Relaxed structures: P6/mmm YCu5(10-10) on C2/c YNbO4(010)

4 cells of YCu5(10-10) on 3 of YNbO4(010), with [1-210] along [001]; the film is strained by +4.2% and −3.9% in the plane and +0.1% along its normal. The learned potential PET-MAD placed the film on the substrate, for up to three pairs of terminations. DFT then relaxed up to 6 Å on each side of the interface, with the rest of the substrate held and the rest of the film rigid, and the same atoms of each slab alone.

The interface (60 Cu, 24 Nb, 96 O and 36 Y atoms), relaxed in r2SCAN+rVV10:
216
Lattice="5.0729 0 0 1.2041 15.8098 0 0 0 48" pbc="T T F"
O 2.792 1.097 6.879
O 5.225 4.184 6.88
O 3.193 6.367 6.879
O 5.627 9.454 6.88
O 3.594 11.637 6.879
O 6.028 14.724 6.88
Nb 3.804 0.003 7.935
Y 1.469 2.636 7.869
Nb 4.206 5.272 7.935
Y 1.871 7.906 7.869
Nb 4.607 10.542 7.935
Y 2.272 13.176 7.869
O 5.032 1.264 8.761
O 2.984 4.005 8.756
O 5.433 6.534 8.761
O 3.386 9.275 8.756
O 5.835 11.804 8.761
O 3.787 14.545 8.756
O 2.441 1.314 9.567
O 0.501 3.956 9.568
O 2.843 6.584 9.567
O 0.902 9.226 9.568
O 3.244 11.854 9.567
O 1.303 14.496 9.568
Nb 1.268 0.001 10.342
Nb 1.669 5.271 10.342
Nb 2.071 10.541 10.342
Y 4.007 2.635 10.591
Y 4.408 7.905 10.591
Y 4.81 13.175 10.591
O 5.134 0.844 11.467
O 2.877 4.426 11.465
O 5.536 6.114 11.467
O 3.278 9.696 11.465
O 5.937 11.384 11.467
O 3.68 14.966 11.465
O 2.663 1.791 12.351
O 0.275 3.478 12.351
O 3.065 7.061 12.351
O 0.676 8.748 12.351
O 3.466 12.331 12.351
O 1.077 14.018 12.351
Y 3.805 0 13.249
Y 4.206 5.27 13.249
Y 4.607 10.54 13.249
Nb 1.469 2.635 13.49
Nb 1.87 7.905 13.49
Nb 2.272 13.175 13.49
O 0.308 1.339 14.31
O 2.63 3.93 14.31
O 0.71 6.609 14.31
O 3.031 9.2 14.31
O 1.111 11.879 14.31
O 3.432 14.47 14.31
O 2.845 1.339 15.005
O 5.166 3.93 15.005
O 3.246 6.609 15.005
O 5.567 9.2 15.005
O 3.647 11.879 15.005
O 5.969 14.47 15.005
Nb 4.005 2.635 15.825
Nb 4.407 7.905 15.825
Nb 4.808 13.175 15.825
Y 1.268 0 16.066
Y 1.67 5.27 16.066
Y 2.071 10.54 16.066
O 5.2 1.791 16.964
O 2.811 3.478 16.964
O 5.601 7.061 16.964
O 3.212 8.748 16.964
O 6.002 12.331 16.964
O 3.614 14.018 16.964
O 2.61 0.844 17.814
O 5.401 4.426 17.814
O 3.012 6.113 17.814
O 5.802 9.696 17.814
O 3.413 11.383 17.814
O 6.203 14.966 17.814
Y 1.469 2.635 18.712
Y 1.87 7.905 18.712
Y 2.272 13.175 18.712
Nb 3.805 0 18.954
Nb 4.206 5.27 18.954
Nb 4.607 10.54 18.954
O 4.965 1.296 19.773
O 3.045 3.974 19.773
O 5.367 6.565 19.773
O 3.447 9.244 19.773
O 5.768 11.835 19.773
O 3.848 14.514 19.773
O 2.429 1.296 20.468
O 0.509 3.974 20.468
O 2.83 6.565 20.468
O 0.91 9.244 20.468
O 3.232 11.835 20.468
O 1.312 14.514 20.468
Nb 1.268 0 21.288
Nb 1.67 5.27 21.288
Nb 2.071 10.54 21.288
Y 4.005 2.635 21.529
Y 4.407 7.905 21.529
Y 4.808 13.175 21.529
O 0.074 0.844 22.428
O 2.864 4.426 22.428
O 0.475 6.113 22.428
O 3.265 9.696 22.428
O 0.877 11.383 22.428
O 3.667 14.966 22.428
O 2.666 1.783 23.278
O 0.266 3.489 23.28
O 3.057 7.067 23.273
O 0.672 8.743 23.264
O 3.469 12.324 23.27
O 1.082 14.007 23.285
Y 4.609 10.526 24.15
Y 4.185 5.295 24.16
Y 5.016 15.784 24.16
Nb 1.462 2.629 24.409
Nb 1.858 7.902 24.438
Nb 2.28 13.161 24.438
O 0.211 1.376 25.219
O 2.705 3.891 25.241
O 0.567 6.675 25.242
O 3.571 14.383 25.229
O 3.137 9.148 25.258
O 1.009 11.905 25.275
O 2.687 1.345 25.913
O 5.295 3.921 25.924
O 3.015 6.675 25.917
O 5.738 9.183 25.889
O 3.49 11.862 25.899
O 1.122 14.38 25.938
Nb 3.989 2.638 26.572
Nb 4.387 7.943 26.623
Nb 4.825 13.105 26.621
Y 1.629 5.278 27.021
Y 2.069 10.529 27.004
Y 2.493 15.791 27.019
O 4.885 6.5 27.774
O 4.26 14.526 27.764
O 4.803 1.529 27.855
O 3.161 3.636 27.925
O 3.819 9.246 27.88
O 5.408 11.929 27.988
Y 4.596 10.416 29.646
Y 4.023 2.464 29.765
Cu 1.825 8.396 29.758
Cu 2.284 12.251 29.785
Cu 1.346 0.411 29.947
Cu 1.509 4.428 29.903
Y 4.451 6.377 29.879
Y 4.701 14.211 29.854
Cu 1.882 6.413 31.206
Cu 2.047 10.312 31.195
Cu 2.203 14.236 31.23
Cu 1.478 2.416 31.277
Cu 0.644 8.34 31.934
Cu 3.215 8.366 31.917
Cu 5.955 12.266 31.933
Cu 2.554 0.417 32.032
Cu 5.063 0.443 31.998
Cu 0.349 4.397 32.027
Cu 2.9 4.402 31.979
Cu 3.437 12.304 31.963
Cu 4.579 10.316 32.633
Cu 3.971 2.418 32.716
Cu 4.279 6.381 32.742
Cu 4.894 14.252 32.742
Y 1.438 2.415 34.144
Y 1.736 6.375 34.116
Cu 4.444 8.364 34.134
Y 2.047 10.323 34.104
Cu 4.721 12.271 34.138
Y 2.356 14.268 34.128
Cu 3.828 0.437 34.164
Cu 4.133 4.39 34.158
Cu 3.979 2.413 35.561
Cu 4.28 6.366 35.561
Cu 4.581 10.318 35.561
Cu 4.882 14.27 35.561
Cu 2.561 0.438 36.3
Cu 5.097 0.438 36.302
Cu 2.862 4.391 36.3
Cu 5.398 4.391 36.302
Cu 3.163 8.343 36.3
Cu 5.699 8.343 36.302
Cu 3.464 12.296 36.3
Cu 6 12.296 36.302
Cu 1.44 2.413 37.01
Cu 1.741 6.366 37.01
Cu 2.042 10.318 37.01
Cu 2.343 14.271 37.01
Cu 1.29 0.437 38.432
Cu 1.591 4.39 38.432
Cu 1.892 8.342 38.432
Cu 2.193 12.295 38.432
Y 3.977 2.412 38.462
Y 4.278 6.365 38.462
Y 4.579 10.317 38.462
Y 4.88 14.27 38.462
Cu 1.44 2.412 39.974
Cu 1.741 6.365 39.974
Cu 2.042 10.317 39.974
Cu 2.343 14.27 39.974
Cu 2.614 0.441 40.48
Cu 5.038 0.431 40.48
Cu 2.915 4.393 40.48
Cu 5.339 4.383 40.48
Cu 3.216 8.345 40.48
Cu 5.64 8.336 40.48
Cu 3.517 12.298 40.48
Cu 5.941 12.288 40.48
Cu 3.975 2.412 41.202
Cu 4.276 6.364 41.202
Cu 4.577 10.317 41.202
Cu 4.878 14.269 41.202

The strained slab of P6/mmm YCu5(10-10) alone (60 Cu and 12 Y atoms), relaxed in r2SCAN+rVV10:
72
Lattice="5.0729 0 0 1.2041 15.8098 0 0 0 25.6" pbc="T T F"
Cu 1.248 0.393 7.103
Y 3.952 2.368 7.137
Cu 1.554 4.346 7.103
Y 4.247 6.328 7.138
Cu 1.848 8.297 7.104
Y 4.561 10.283 7.137
Cu 2.156 12.25 7.102
Y 4.854 14.231 7.136
Cu 1.416 2.369 8.499
Cu 1.707 6.321 8.5
Cu 2.023 10.273 8.499
Cu 2.315 14.227 8.498
Cu 2.554 0.392 9.198
Cu 5.053 0.395 9.215
Cu 2.845 4.346 9.207
Cu 5.345 4.343 9.205
Cu 3.147 8.293 9.205
Cu 5.647 8.301 9.21
Cu 5.947 12.247 9.204
Cu 3.448 12.252 9.206
Cu 3.944 2.369 9.962
Cu 4.251 6.32 9.964
Cu 4.541 10.274 9.963
Cu 4.851 14.226 9.963
Cu 3.796 0.392 11.393
Y 1.409 2.365 11.384
Cu 4.095 4.344 11.394
Y 1.713 6.321 11.385
Cu 4.396 8.297 11.394
Y 2.008 10.273 11.384
Cu 4.699 12.249 11.393
Y 2.313 14.222 11.385
Cu 3.945 2.368 12.81
Cu 4.246 6.321 12.81
Cu 4.547 10.273 12.81
Cu 4.848 14.225 12.81
Cu 2.527 0.393 13.55
Cu 2.828 4.346 13.55
Cu 3.129 8.298 13.55
Cu 3.43 12.251 13.55
Cu 5.063 0.393 13.552
Cu 5.364 4.346 13.552
Cu 5.665 8.298 13.552
Cu 5.966 12.251 13.552
Cu 1.406 2.368 14.259
Cu 1.707 6.321 14.259
Cu 2.008 10.273 14.259
Cu 2.309 14.226 14.259
Cu 1.256 0.392 15.681
Y 3.943 2.367 15.711
Cu 1.557 4.345 15.681
Y 4.244 6.32 15.711
Cu 1.858 8.297 15.681
Y 4.545 10.272 15.711
Cu 2.159 12.25 15.681
Y 4.846 14.225 15.711
Cu 1.406 2.367 17.223
Cu 1.707 6.32 17.223
Cu 2.008 10.272 17.223
Cu 2.309 14.225 17.223
Cu 2.58 0.396 17.729
Cu 5.004 0.386 17.73
Cu 2.881 4.348 17.729
Cu 5.305 4.338 17.73
Cu 3.182 8.3 17.729
Cu 5.606 8.291 17.73
Cu 5.907 12.243 17.73
Cu 3.483 12.253 17.729
Cu 3.941 2.367 18.452
Cu 4.242 6.319 18.452
Cu 4.543 10.272 18.452
Cu 4.844 14.224 18.452

The interface (60 Cu, 24 Nb, 96 O and 36 Y atoms), relaxed in r2SCAN+rVV10:
216
Lattice="5.0729 0 0 1.2041 15.8098 0 0 0 48" pbc="T T F"
O 2.792 1.097 6.984
O 5.225 4.184 6.985
O 3.193 6.367 6.984
O 5.627 9.454 6.985
O 3.594 11.637 6.984
O 6.028 14.724 6.985
Nb 3.804 0.003 8.04
Y 1.469 2.636 7.974
Nb 4.206 5.272 8.04
Y 1.871 7.906 7.974
Nb 4.607 10.542 8.04
Y 2.272 13.176 7.974
O 5.032 1.264 8.866
O 2.984 4.005 8.861
O 5.433 6.534 8.866
O 3.386 9.275 8.861
O 5.835 11.804 8.866
O 3.787 14.545 8.861
O 2.441 1.314 9.672
O 0.501 3.956 9.672
O 2.843 6.584 9.672
O 0.902 9.226 9.672
O 3.244 11.854 9.672
O 1.303 14.496 9.672
Nb 1.268 0.001 10.447
Nb 1.669 5.271 10.447
Nb 2.071 10.541 10.447
Y 4.007 2.635 10.696
Y 4.408 7.905 10.696
Y 4.81 13.175 10.696
O 5.134 0.844 11.572
O 2.877 4.426 11.57
O 5.536 6.114 11.572
O 3.278 9.696 11.57
O 5.937 11.384 11.572
O 3.68 14.966 11.57
O 2.663 1.791 12.456
O 0.275 3.478 12.456
O 3.065 7.061 12.456
O 0.676 8.748 12.456
O 3.466 12.331 12.456
O 1.077 14.018 12.456
Y 3.805 0 13.354
Y 4.206 5.27 13.354
Y 4.607 10.54 13.354
Nb 1.469 2.635 13.595
Nb 1.87 7.905 13.595
Nb 2.272 13.175 13.595
O 0.308 1.339 14.415
O 2.63 3.93 14.415
O 0.71 6.609 14.415
O 3.031 9.2 14.415
O 1.111 11.879 14.415
O 3.432 14.47 14.415
O 2.845 1.339 15.11
O 5.166 3.93 15.11
O 3.246 6.609 15.11
O 5.567 9.2 15.11
O 3.647 11.879 15.11
O 5.969 14.47 15.11
Nb 4.005 2.635 15.93
Nb 4.407 7.905 15.93
Nb 4.808 13.175 15.93
Y 1.268 0 16.171
Y 1.67 5.27 16.171
Y 2.071 10.54 16.171
O 5.2 1.791 17.069
O 2.811 3.478 17.069
O 5.601 7.061 17.069
O 3.212 8.748 17.069
O 6.002 12.331 17.069
O 3.614 14.018 17.069
O 2.61 0.844 17.919
O 5.401 4.426 17.919
O 3.012 6.113 17.919
O 5.802 9.696 17.919
O 3.413 11.383 17.919
O 6.203 14.966 17.919
Y 1.469 2.635 18.817
Y 1.87 7.905 18.817
Y 2.272 13.175 18.817
Nb 3.805 0 19.058
Nb 4.206 5.27 19.058
Nb 4.607 10.54 19.058
O 4.965 1.296 19.878
O 3.045 3.974 19.878
O 5.367 6.565 19.878
O 3.447 9.244 19.878
O 5.768 11.835 19.878
O 3.848 14.514 19.878
O 2.429 1.296 20.573
O 0.509 3.974 20.573
O 2.83 6.565 20.573
O 0.91 9.244 20.573
O 3.232 11.835 20.573
O 1.312 14.514 20.573
Nb 1.268 0 21.393
Nb 1.67 5.27 21.393
Nb 2.071 10.54 21.393
Y 4.005 2.635 21.634
Y 4.407 7.905 21.634
Y 4.808 13.175 21.634
O 0.074 0.844 22.533
O 2.864 4.426 22.533
O 0.475 6.113 22.533
O 3.265 9.696 22.533
O 0.877 11.383 22.533
O 3.667 14.966 22.533
O 2.656 1.788 23.406
O 0.275 3.491 23.396
O 3.071 7.054 23.395
O 0.677 8.762 23.389
O 3.455 12.328 23.388
O 6.133 14.036 23.401
Y 3.791 0.011 24.291
Y 4.216 5.278 24.285
Y 4.605 10.549 24.284
Nb 1.464 2.646 24.545
Nb 1.88 7.921 24.521
Nb 2.263 13.18 24.523
O 0.218 1.387 25.327
O 2.702 3.917 25.317
O 0.672 6.646 25.322
O 3.074 9.199 25.307
O 1.045 11.922 25.323
O 3.445 14.475 25.313
O 2.688 1.39 26.105
O 5.31 3.929 26.077
O 3.175 6.618 26.09
O 5.666 9.231 26.066
O 3.53 11.889 26.061
O 6.012 14.511 26.107
Nb 3.992 2.674 26.795
Nb 4.439 7.912 26.81
Nb 4.755 13.208 26.813
Y 1.229 0.026 27.14
Y 1.676 5.31 27.126
Y 2.053 10.57 27.105
O 3.165 3.868 27.943
O 3.426 8.991 27.918
O 5.747 12.143 27.949
O 3.679 14.176 27.939
O 4.872 1.542 27.96
O 5.483 6.936 27.957
Cu 3.895 0.898 29.638
Cu 3.957 4.767 29.629
Cu 4.827 12.705 29.743
Cu 4.27 8.832 29.756
Cu 5.43 6.783 30.304
Cu 3.661 14.725 30.356
Cu 2.709 2.793 30.5
Cu 5.168 2.898 30.509
Cu 2.983 6.773 30.452
Cu 5.747 10.707 30.53
Cu 3.31 10.819 30.525
Cu 6.109 14.732 30.465
Cu 1.268 0.872 30.904
Cu 1.544 4.826 30.889
Cu 1.846 8.763 30.991
Cu 2.147 12.756 31.038
Y 3.776 0.877 32.45
Y 4.092 4.854 32.437
Cu 1.401 2.86 32.525
Cu 1.637 6.792 32.475
Y 4.39 8.756 32.502
Cu 1.997 10.758 32.54
Y 4.682 12.764 32.512
Cu 2.357 14.74 32.495
Cu 1.242 0.885 33.93
Cu 1.551 4.84 33.923
Cu 1.845 8.776 33.925
Cu 2.149 12.751 33.925
Cu 2.663 2.861 34.665
Cu 5.2 2.861 34.663
Cu 2.964 6.813 34.665
Cu 5.502 6.813 34.663
Cu 3.265 10.766 34.665
Cu 5.803 10.765 34.663
Cu 3.566 14.718 34.665
Cu 6.104 14.718 34.663
Cu 3.781 0.883 35.403
Cu 4.082 4.836 35.403
Cu 4.383 8.788 35.403
Cu 4.684 12.74 35.403
Y 1.244 0.888 36.798
Cu 3.93 2.861 36.801
Y 1.545 4.84 36.798
Cu 4.231 6.813 36.801
Y 1.846 8.793 36.798
Cu 4.532 10.765 36.801
Y 2.147 12.745 36.798
Cu 4.833 14.718 36.801
Cu 3.78 0.883 38.203
Cu 4.08 4.835 38.203
Cu 4.382 8.788 38.203
Cu 4.683 12.74 38.203
Cu 2.671 2.862 38.962
Cu 5.189 2.859 38.964
Cu 2.972 6.814 38.962
Cu 5.49 6.811 38.964
Cu 3.273 10.766 38.962
Cu 5.791 10.764 38.964
Cu 3.574 14.719 38.962
Cu 6.092 14.716 38.964
Cu 1.247 0.884 39.677
Cu 1.548 4.837 39.677
Cu 1.849 8.789 39.677
Cu 2.15 12.741 39.677
Y 3.783 0.885 41.01
Y 4.084 4.838 41.01
Y 4.385 8.79 41.01
Y 4.686 12.743 41.01
Cu 1.388 2.861 41.061
Cu 1.689 6.814 41.061
Cu 1.99 10.766 41.061
Cu 2.291 14.718 41.061

The strained slab of P6/mmm YCu5(10-10) alone (60 Cu and 12 Y atoms), relaxed in r2SCAN+rVV10:
72
Lattice="5.0729 0 0 1.2041 15.8098 0 0 0 25.6" pbc="T T F"
Cu 3.763 0.926 7.167
Cu 4.071 4.879 7.167
Cu 4.368 8.831 7.167
Cu 4.671 12.783 7.166
Cu 2.696 2.907 7.85
Cu 2.997 6.857 7.85
Cu 3.298 10.811 7.85
Cu 3.598 14.762 7.85
Cu 6.042 14.758 7.85
Cu 5.139 2.898 7.851
Cu 5.441 6.853 7.85
Cu 5.741 10.804 7.85
Cu 1.233 0.926 8.353
Cu 1.53 4.879 8.355
Cu 1.834 8.832 8.353
Cu 2.133 12.784 8.351
Y 3.768 0.928 9.877
Cu 1.382 2.903 9.897
Y 4.068 4.88 9.877
Cu 1.683 6.856 9.897
Y 4.37 8.832 9.877
Cu 1.984 10.808 9.897
Y 4.671 12.785 9.877
Cu 2.284 14.76 9.897
Cu 1.232 0.927 11.321
Cu 1.532 4.88 11.321
Cu 1.834 8.832 11.322
Cu 2.135 12.785 11.322
Cu 2.65 2.904 12.055
Cu 5.187 2.904 12.053
Cu 2.951 6.857 12.055
Cu 5.488 6.856 12.053
Cu 3.252 10.809 12.055
Cu 5.789 10.809 12.053
Cu 3.553 14.761 12.055
Cu 6.09 14.761 12.053
Cu 3.768 0.926 12.793
Cu 4.069 4.879 12.793
Cu 4.37 8.831 12.793
Cu 4.671 12.784 12.793
Y 1.231 0.931 14.188
Cu 3.917 2.904 14.191
Y 1.532 4.884 14.188
Cu 4.218 6.856 14.191
Y 1.833 8.836 14.188
Cu 4.519 10.809 14.191
Y 2.134 12.789 14.188
Cu 4.82 14.761 14.191
Cu 3.766 0.926 15.593
Cu 4.067 4.879 15.593
Cu 4.368 8.831 15.593
Cu 4.669 12.784 15.593
Cu 2.658 2.905 16.352
Cu 5.176 2.902 16.354
Cu 2.959 6.857 16.352
Cu 5.477 6.855 16.354
Cu 3.26 10.81 16.352
Cu 5.778 10.807 16.354
Cu 3.561 14.762 16.352
Cu 6.079 14.76 16.354
Cu 1.233 0.927 17.067
Cu 1.535 4.88 17.067
Cu 1.835 8.832 17.067
Cu 2.137 12.785 17.067
Y 3.77 0.929 18.401
Y 4.071 4.881 18.401
Y 4.372 8.834 18.401
Y 4.673 12.786 18.401
Cu 1.375 2.904 18.451
Cu 1.676 6.857 18.451
Cu 1.977 10.809 18.451
Cu 2.278 14.762 18.451
